Relaxed structures from a DFT study of TiCl4 adsorbed on Si0.5Ge0.5(100)-(2×1), with one Cl on each dimer atom

They can include metastable forms and reference structures, such as a clean host or a free molecule. Learned potentials proposed many of the starting structures, and made any amorphous part.

A slab (Cl12Ge28H16Si28Ti), relaxed in r2SCAN+rVV10 with the first 32 atoms held:
85
Lattice="11.0667 0 0 0 11.0667 0 0 0 32" pbc="T T F"
H 3.596 0.844 5.008
H 9.13 0.837 5.006
H 4.705 1.918 5.013
H 10.255 1.961 5.027
H 0.814 3.579 5.035
H 6.37 3.603 5.013
H 1.926 4.693 5.019
H 7.489 4.716 5.039
H 9.122 6.337 5.039
H 3.593 6.367 5
H 4.722 7.495 5.027
H 10.248 7.492 5.04
H 0.82 9.111 5.042
H 6.348 9.117 5.04
H 1.931 10.231 5.012
H 7.464 10.232 5.009
Ge 2.767 0 5.954
Ge 8.3 0 5.954
Si 0 2.767 5.954
Ge 5.533 2.767 5.954
Ge 2.767 5.533 5.954
Si 8.3 5.533 5.954
Si 0 8.3 5.954
Si 5.533 8.3 5.954
Si 1.383 1.383 7.337
Ge 6.917 1.383 7.337
Si 4.15 4.15 7.337
Ge 9.683 4.15 7.337
Si 1.383 6.917 7.337
Si 6.917 6.917 7.337
Ge 4.15 9.683 7.337
Ge 9.683 9.683 7.337
Si 2.725 2.804 8.669
Si 0.047 5.513 8.697
Ge 5.536 5.533 8.717
Ge 2.753 8.281 8.734
Si 8.258 8.302 8.682
Si 5.545 11.049 8.71
Ge 0.001 0.044 8.757
Ge 8.331 2.743 8.778
Ge 4.114 1.383 9.99
Ge 9.66 6.897 9.985
Si 1.365 4.126 10.121
Si 6.936 4.161 10.059
Si 1.403 9.703 10.057
Si 9.714 1.403 10.215
Ge 4.161 6.923 10.208
Ge 6.903 9.666 10.155
Ge 5.537 2.774 11.371
Si 8.28 5.537 11.369
Ge 11.057 8.321 11.359
Si 2.769 11.056 11.379
Si 0.033 2.768 11.567
Ge 2.727 5.492 11.592
Si 5.534 8.309 11.627
Ge 8.335 11.064 11.611
Si 1.432 1.297 12.826
Si 6.966 6.843 12.834
Ge 6.833 1.415 12.932
Ge 4.218 4.101 12.936
Ge 9.652 4.231 12.863
Ge 1.292 6.966 12.919
Si 9.776 9.631 12.881
Si 4.103 9.768 12.852
Si 5.013 0.447 14.135
Ge 3.267 2.184 14.113
Ge 7.76 3.328 14.135
Si 6.039 5.098 14.124
Si 10.544 6.041 14.149
Ge 8.807 7.785 14.063
Ge 2.244 8.88 14.096
Si 0.476 10.607 14.079
Cl 11.035 0.06 15.994
Cl 5.567 5.638 16.04
Cl 8.182 8.391 16.046
Cl 2.71 2.689 16.14
Cl 11.005 5.546 16.077
Cl 2.743 8.396 16.145
Cl 5.487 11.011 16.06
Cl 8.271 2.857 16.182
Cl 10.872 8.316 18.668
Cl 8.353 5.791 18.755
Cl 7.475 9.204 19.347
Ti 9.013 7.682 19.6
Cl 9.361 7.406 21.725

A slab (Cl12Ge28H16Si28Ti), relaxed in r2SCAN+rVV10 with the first 32 atoms held:
85
Lattice="11.0667 0 0 0 11.0667 0 0 0 32" pbc="T T F"
H 3.596 0.844 5.008
H 9.13 0.837 5.006
H 4.705 1.918 5.013
H 10.255 1.961 5.027
H 0.814 3.579 5.035
H 6.37 3.603 5.013
H 1.926 4.693 5.019
H 7.489 4.716 5.039
H 9.122 6.337 5.039
H 3.593 6.367 5
H 4.722 7.495 5.027
H 10.248 7.492 5.04
H 0.82 9.111 5.042
H 6.348 9.117 5.04
H 1.931 10.231 5.012
H 7.464 10.232 5.009
Ge 2.767 0 5.954
Ge 8.3 0 5.954
Si 0 2.767 5.954
Ge 5.533 2.767 5.954
Ge 2.767 5.533 5.954
Si 8.3 5.533 5.954
Si 0 8.3 5.954
Si 5.533 8.3 5.954
Si 1.383 1.383 7.337
Ge 6.917 1.383 7.337
Si 4.15 4.15 7.337
Ge 9.683 4.15 7.337
Si 1.383 6.917 7.337
Si 6.917 6.917 7.337
Ge 4.15 9.683 7.337
Ge 9.683 9.683 7.337
Si 2.725 2.805 8.668
Si 0.047 5.513 8.696
Ge 5.536 5.533 8.717
Ge 2.753 8.28 8.733
Si 8.258 8.301 8.682
Si 5.545 11.048 8.709
Ge 0.001 0.044 8.757
Ge 8.331 2.742 8.777
Ge 4.114 1.382 9.988
Ge 9.66 6.896 9.985
Si 1.365 4.127 10.121
Si 6.936 4.16 10.058
Si 1.402 9.701 10.057
Si 9.714 1.402 10.214
Ge 4.16 6.922 10.207
Ge 6.903 9.665 10.155
Ge 5.536 2.774 11.369
Si 8.28 5.535 11.369
Ge 11.056 8.32 11.362
Si 2.769 11.055 11.376
Si 0.034 2.767 11.566
Ge 2.727 5.492 11.592
Si 5.533 8.307 11.626
Ge 8.335 11.063 11.609
Si 1.433 1.297 12.823
Si 6.965 6.842 12.831
Si 4.103 9.767 12.85
Ge 6.832 1.415 12.927
Ge 4.218 4.1 12.935
Ge 9.653 4.229 12.863
Ge 1.293 6.964 12.92
Si 9.773 9.633 12.883
Si 5.014 0.445 14.13
Ge 3.267 2.183 14.112
Ge 7.76 3.325 14.133
Si 6.039 5.098 14.123
Si 10.542 6.042 14.147
Ge 8.806 7.783 14.059
Ge 2.244 8.881 14.095
Si 0.476 10.61 14.075
Cl 11.03 0.069 15.986
Cl 5.561 5.634 16.039
Cl 2.709 2.687 16.139
Cl 10.986 5.561 16.084
Cl 8.182 8.331 16.057
Cl 2.744 8.402 16.144
Cl 5.501 11.006 16.052
Cl 8.271 2.84 16.176
Cl 8.394 11.01 18.588
Cl 10.879 8.458 18.694
Cl 7.477 7.683 19.457
Ti 9.039 9.189 19.591
Cl 9.399 9.63 21.687

A slab (Cl12Ge28H16Si28Ti), relaxed in r2SCAN+rVV10 with the first 32 atoms held:
85
Lattice="11.0667 0 0 0 11.0667 0 0 0 32" pbc="T T F"
H 3.596 0.844 5.008
H 9.13 0.837 5.006
H 4.705 1.918 5.013
H 10.255 1.961 5.027
H 0.814 3.579 5.035
H 6.37 3.603 5.013
H 1.926 4.693 5.019
H 7.489 4.716 5.039
H 9.122 6.337 5.039
H 3.593 6.367 5
H 4.722 7.495 5.027
H 10.248 7.492 5.04
H 0.82 9.111 5.042
H 6.348 9.117 5.04
H 1.931 10.231 5.012
H 7.464 10.232 5.009
Ge 2.767 0 5.954
Ge 8.3 0 5.954
Si 0 2.767 5.954
Ge 5.533 2.767 5.954
Ge 2.767 5.533 5.954
Si 8.3 5.533 5.954
Si 0 8.3 5.954
Si 5.533 8.3 5.954
Si 1.383 1.383 7.337
Ge 6.917 1.383 7.337
Si 4.15 4.15 7.337
Ge 9.683 4.15 7.337
Si 1.383 6.917 7.337
Si 6.917 6.917 7.337
Ge 4.15 9.683 7.337
Ge 9.683 9.683 7.337
Si 2.724 2.805 8.667
Si 0.045 5.515 8.698
Ge 5.537 5.534 8.717
Ge 2.753 8.28 8.735
Si 8.259 8.301 8.683
Si 5.547 11.047 8.71
Ge 0.001 0.044 8.757
Ge 8.331 2.743 8.779
Ge 4.114 1.382 9.984
Ge 9.659 6.898 9.992
Si 1.365 4.127 10.12
Si 6.94 4.166 10.061
Si 1.398 9.699 10.059
Si 9.713 1.4 10.216
Ge 4.164 6.925 10.209
Ge 6.905 9.664 10.158
Ge 5.54 2.774 11.362
Si 8.279 5.542 11.38
Ge 11.053 8.323 11.371
Si 2.768 11.054 11.37
Si 0.032 2.767 11.564
Ge 2.727 5.494 11.588
Si 5.538 8.308 11.633
Ge 8.336 11.061 11.616
Si 1.431 1.293 12.815
Si 4.102 9.771 12.846
Ge 6.83 1.417 12.925
Ge 4.223 4.101 12.923
Ge 9.654 4.229 12.867
Si 6.968 6.848 12.856
Ge 1.295 6.963 12.922
Si 9.772 9.63 12.902
Si 5.01 0.45 14.129
Ge 3.264 2.189 14.093
Ge 7.76 3.324 14.134
Si 6.035 5.092 14.129
Ge 8.813 7.78 14.096
Ge 2.25 8.88 14.094
Si 0.484 10.61 14.084
Si 10.55 6.035 14.156
Cl 0.001 0.07 16.003
Cl 5.545 5.605 16.048
Cl 5.505 10.997 16.044
Cl 2.642 2.76 16.087
Cl 11.012 5.543 16.086
Cl 8.259 8.315 16.118
Cl 2.764 8.397 16.139
Cl 8.276 2.837 16.176
Cl 5.413 2.653 18.635
Cl 2.908 0.112 18.724
Cl 2.041 3.503 19.448
Ti 3.588 1.979 19.607
Cl 4.01 1.641 21.71

A slab (Cl12Ge28H16Si28Ti), relaxed in r2SCAN+rVV10 with the first 32 atoms held:
85
Lattice="11.0667 0 0 0 11.0667 0 0 0 32" pbc="T T F"
H 3.596 0.844 5.008
H 9.13 0.837 5.006
H 4.705 1.918 5.013
H 10.255 1.961 5.027
H 0.814 3.579 5.035
H 6.37 3.603 5.013
H 1.926 4.693 5.019
H 7.489 4.716 5.039
H 9.122 6.337 5.039
H 3.593 6.367 5
H 4.722 7.495 5.027
H 10.248 7.492 5.04
H 0.82 9.111 5.042
H 6.348 9.117 5.04
H 1.931 10.231 5.012
H 7.464 10.232 5.009
Ge 2.767 0 5.954
Ge 8.3 0 5.954
Si 0 2.767 5.954
Ge 5.533 2.767 5.954
Ge 2.767 5.533 5.954
Si 8.3 5.533 5.954
Si 0 8.3 5.954
Si 5.533 8.3 5.954
Si 1.383 1.383 7.337
Ge 6.917 1.383 7.337
Si 4.15 4.15 7.337
Ge 9.683 4.15 7.337
Si 1.383 6.917 7.337
Si 6.917 6.917 7.337
Ge 4.15 9.683 7.337
Ge 9.683 9.683 7.337
Si 2.725 2.805 8.668
Si 0.047 5.513 8.696
Ge 5.537 5.532 8.718
Ge 2.753 8.28 8.734
Si 8.258 8.301 8.682
Si 5.546 11.048 8.708
Ge 0.001 0.044 8.757
Ge 8.33 2.744 8.779
Ge 4.116 1.384 9.985
Ge 9.658 6.895 9.985
Si 1.366 4.127 10.12
Si 6.937 4.163 10.064
Si 1.4 9.701 10.057
Si 9.713 1.402 10.215
Ge 4.163 6.923 10.209
Ge 6.903 9.665 10.156
Ge 5.537 2.773 11.371
Si 8.281 5.54 11.377
Ge 11.054 8.318 11.359
Si 2.772 11.056 11.37
Si 0.033 2.769 11.563
Ge 2.728 5.492 11.59
Si 5.537 8.307 11.63
Ge 8.334 11.062 11.611
Si 1.436 1.299 12.813
Si 6.969 6.847 12.849
Si 4.103 9.77 12.845
Ge 6.832 1.414 12.931
Ge 4.218 4.099 12.935
Ge 9.654 4.229 12.866
Ge 1.293 6.965 12.916
Si 9.771 9.625 12.883
Si 5.01 0.447 14.131
Ge 3.265 2.183 14.11
Ge 7.762 3.324 14.137
Si 6.038 5.094 14.126
Si 10.549 6.039 14.15
Ge 8.813 7.783 14.088
Ge 2.245 8.882 14.089
Si 0.477 10.611 14.058
Cl 11.006 0.111 15.953
Cl 5.555 5.627 16.042
Cl 2.703 2.681 16.138
Cl 11.012 5.548 16.08
Cl 8.261 8.334 16.105
Cl 2.76 8.392 16.13
Cl 5.478 11.005 16.056
Cl 8.274 2.84 16.181
Cl -0.001 8.421 18.68
Cl 2.403 11.036 18.821
Cl 10.016 0.698 19.285
Ti 0.525 10.302 19.63
Cl 0.748 9.985 21.767

A slab (Cl12Ge28H16Si28Ti), relaxed in r2SCAN+rVV10 with the first 32 atoms held:
85
Lattice="11.0667 0 0 0 11.0667 0 0 0 32" pbc="T T F"
H 3.596 0.844 5.008
H 9.13 0.837 5.006
H 4.705 1.918 5.013
H 10.255 1.961 5.027
H 0.814 3.579 5.035
H 6.37 3.603 5.013
H 1.926 4.693 5.019
H 7.489 4.716 5.039
H 9.122 6.337 5.039
H 3.593 6.367 5
H 4.722 7.495 5.027
H 10.248 7.492 5.04
H 0.82 9.111 5.042
H 6.348 9.117 5.04
H 1.931 10.231 5.012
H 7.464 10.232 5.009
Ge 2.767 0 5.954
Ge 8.3 0 5.954
Si 0 2.767 5.954
Ge 5.533 2.767 5.954
Ge 2.767 5.533 5.954
Si 8.3 5.533 5.954
Si 0 8.3 5.954
Si 5.533 8.3 5.954
Si 1.383 1.383 7.337
Ge 6.917 1.383 7.337
Si 4.15 4.15 7.337
Ge 9.683 4.15 7.337
Si 1.383 6.917 7.337
Si 6.917 6.917 7.337
Ge 4.15 9.683 7.337
Ge 9.683 9.683 7.337
Si 2.725 2.805 8.667
Si 0.046 5.515 8.698
Ge 5.537 5.533 8.717
Ge 2.753 8.28 8.734
Si 8.259 8.301 8.683
Si 5.547 11.047 8.709
Ge 0.001 0.043 8.757
Ge 8.332 2.743 8.778
Ge 4.114 1.382 9.984
Ge 9.659 6.898 9.99
Si 1.365 4.126 10.119
Si 6.94 4.165 10.059
Si 1.399 9.699 10.058
Si 9.713 1.4 10.216
Ge 4.163 6.924 10.208
Ge 6.905 9.664 10.158
Ge 5.541 2.773 11.361
Si 8.28 5.54 11.378
Ge 11.054 8.322 11.369
Si 2.769 11.053 11.37
Si 0.032 2.767 11.563
Ge 2.727 5.494 11.587
Si 5.538 8.307 11.632
Ge 8.337 11.06 11.615
Si 1.432 1.293 12.813
Si 4.102 9.77 12.846
Ge 6.831 1.416 12.925
Ge 4.223 4.101 12.92
Ge 9.654 4.228 12.866
Si 6.968 6.846 12.852
Ge 1.295 6.962 12.921
Si 9.773 9.629 12.9
Si 5.01 0.45 14.128
Ge 3.264 2.189 14.09
Ge 7.76 3.323 14.133
Si 6.035 5.091 14.126
Ge 8.813 7.779 14.092
Ge 2.249 8.879 14.094
Si 0.484 10.609 14.082
Si 10.549 6.035 14.154
Cl 0.003 0.074 16
Cl 5.544 5.605 16.045
Cl 5.496 11.002 16.046
Cl 2.646 2.763 16.084
Cl 11.008 5.543 16.084
Cl 8.254 8.318 16.112
Cl 2.76 8.394 16.139
Cl 8.271 2.838 16.177
Cl 2.857 0.111 18.726
Cl 5.387 2.625 18.68
Cl 2.013 3.504 19.452
Ti 3.544 1.965 19.627
Cl 3.934 1.609 21.733
